Relaxed crystal structures

MoF3 (Cmcm), relaxed in r2SCAN+U:
{"group": "Cmcm", "cell": {"a": 7.888, "b": 13.38, "c": 7.85}, "sites": [["Mo", "4b", 0, 0.5, 0], ["Mo", "8d", 0.25, 0.25, 0], ["F", "8f", 0, 0.2218, -0.0588], ["F", "16h", 0.1841, 0.3956, 0.056], ["F", "4c", 0, 0.5487, 0.25], ["F", "8g", 0.2034, 0.2115, 0.25]]}

Mo2NF3 (Amm2), relaxed in r2SCAN+U:
{"group": "Amm2", "cell": {"a": 3.354, "b": 7.034, "c": 6.877}, "sites": [["Mo", "2a", 0, 0, 0], ["Mo", "2b", 0.5, 0, 0.4532], ["N", "2b", 0.5, 0, 0.1678], ["F", "2b", 0.5, 0, 0.7768], ["F", "4d", 0, 0.3091, 0.9716]]}

MoOF2 (C2), relaxed in r2SCAN+U:
{"group": "C2", "cell": {"a": 7.641, "b": 12.908, "c": 7.873, "beta": 90.57}, "sites": [["Mo", "4c", 0.0012, 0, 0.2543], ["Mo", "4c", 0.2297, 0.7679, 0.7511], ["Mo", "4c", 0.241, 0.7631, 0.2497], ["O", "4c", 0.0197, 0.7223, 0.7916], ["O", "4c", 0.1711, 0.9056, 0.3142], ["O", "4c", 0.1982, 0.9033, 0.7081], ["F", "2a", 0, 0.9565, 0], ["F", "2b", 0, 0.0563, 0.5], ["F", "4c", 0.0053, 0.2902, 0.2914], ["F", "4c", 0.1671, 0.1193, 0.1968], ["F", "4c", 0.1869, 0.1112, 0.805], ["F", "4c", 0.214, 0.7245, 0.5053], ["F", "4c", 0.2167, 0.2997, 0.003]]}

FeMoF6 (Imma), relaxed in r2SCAN+U:
{"group": "Imma", "cell": {"a": 7.693, "b": 7.431, "c": 10.68}, "sites": [["Fe", "4a", 0, 0, 0], ["Mo", "4c", 0.25, 0.25, 0.25], ["F", "4e", 0, 0.25, 0.9464], ["F", "4e", 0, 0.25, 0.32], ["F", "16j", 0.1772, 0.0568, 0.123]]}

FeMoF6 (P-3m1), relaxed in r2SCAN+U:
{"group": "P-3m1", "cell": {"a": 7.573, "c": 7.741}, "sites": [["Fe", "3e", 0.5, 0, 0], ["Mo", "3f", 0.5, 0, 0.5], ["F", "6i", 0.2138, 0.7862, 0.0362], ["F", "6i", 0.2028, 0.7972, 0.4441], ["F", "6i", 0.535, 0.465, 0.2418]]}

FeMoF6 (Pmn21), relaxed in r2SCAN+U:
{"group": "Pmn2_1", "cell": {"a": 7.61, "b": 7.662, "c": 13.071}, "sites": [["Fe", "2a", 0, 0.2514, 0.493], ["Fe", "4b", 0.249, 0.2493, 0.2515], ["Mo", "2a", 0, 0.7516, 0.5039], ["Mo", "4b", 0.249, 0.2504, 0.7444], ["F", "2a", 0, 0.2, 0.2242], ["F", "4b", 0.1814, 0.2984, 0.392], ["F", "4b", 0.1767, 0.2013, 0.5958], ["F", "2a", 0, 0.3151, 0.7882], ["F", "2a", 0, 0.8129, 0.202], ["F", "4b", 0.3166, 0.2998, 0.8935], ["F", "4b", 0.3081, 0.1983, 0.1103], ["F", "2a", 0, 0.7027, 0.7769], ["F", "2a", 0, 0.4911, 0.5418], ["F", "2a", 0, 0.0069, 0.4548], ["F", "4b", 0.2093, 0.4902, 0.2131], ["F", "4b", 0.2915, 0.0065, 0.2833]]}

RuMoF6 (Imma), relaxed in r2SCAN+U:
{"group": "Imma", "cell": {"a": 7.794, "b": 7.387, "c": 10.756}, "sites": [["Ru", "4a", 0, 0, 0], ["Mo", "4c", 0.25, 0.25, 0.25], ["F", "4e", 0, 0.25, 0.9318], ["F", "4e", 0, 0.25, 0.3112], ["F", "16j", 0.1876, 0.0553, 0.1212]]}

Mo2OF4 (Cc), relaxed in r2SCAN+U:
{"group": "Cc", "cell": {"a": 13.276, "b": 4.933, "c": 5.805, "beta": 101.9}, "sites": [["Mo", "4a", 0.148, 0.2297, 0.265], ["Mo", "4a", 0.3551, 0.2368, 0.6824], ["O", "4a", 0.2112, 0.0784, 0.5982], ["F", "4a", 0.303, 0.4115, 0.3403], ["F", "4a", 0.0007, 0.0818, 0.2246], ["F", "4a", 0.103, 0.4311, -0.0604], ["F", "4a", 0.4043, 1.0869, 1.0153]]}

FeMoF6 (C2/m), relaxed in r2SCAN+U:
{"group": "C2/m", "cell": {"a": 12.981, "b": 7.634, "c": 7.662, "beta": 89.85}, "sites": [["Fe", "2b", 0, 0.5, 0], ["Fe", "4e", 0.25, 0.25, 0], ["Mo", "2d", 0, 0.5, 0.5], ["Mo", "4f", 0.25, 0.25, 0.5], ["F", "4i", 0.2212, 0, 0.9549], ["F", "8j", 0.3936, 0.1784, 0.0435], ["F", "4i", 0.2155, 0, 0.5686], ["F", "8j", 0.3993, 0.1948, 0.4375], ["F", "4i", 0.5433, 0, 0.2419], ["F", "8j", 0.2151, 0.2088, 0.2417]]}

Fe3Mo2F15 (C2/m), relaxed in r2SCAN+U:
{"group": "C2/m", "cell": {"a": 13.174, "b": 7.462, "c": 14.684, "beta": 108.58}, "sites": [["Fe", "4e", 0.25, 0.25, 0], ["Fe", "8j", 0.3452, 0.2499, 0.2735], ["Mo", "2b", 0, 0.5, 0], ["Mo", "4i", 0.5989, 0, 0.2819], ["Mo", "2d", 0, 0.5, 0.5], ["F", "4i", 0.2213, 0, 0.0149], ["F", "8j", 0.3995, 0.1932, 0.024], ["F", "8j", 0.2789, 0.2875, 0.1369], ["F", "4i", 0.5917, 0, 0.1411], ["F", "4i", 0.3042, 0, 0.2541], ["F", "8j", 0.4805, 0.1924, 0.2536], ["F", "4i", 0.8848, 0, 0.2906], ["F", "8j", 0.7154, 0.1943, 0.3022], ["F", "8j", 0.4145, 0.1966, 0.4087], ["F", "4i", 0.6084, 0, 0.4248]]}
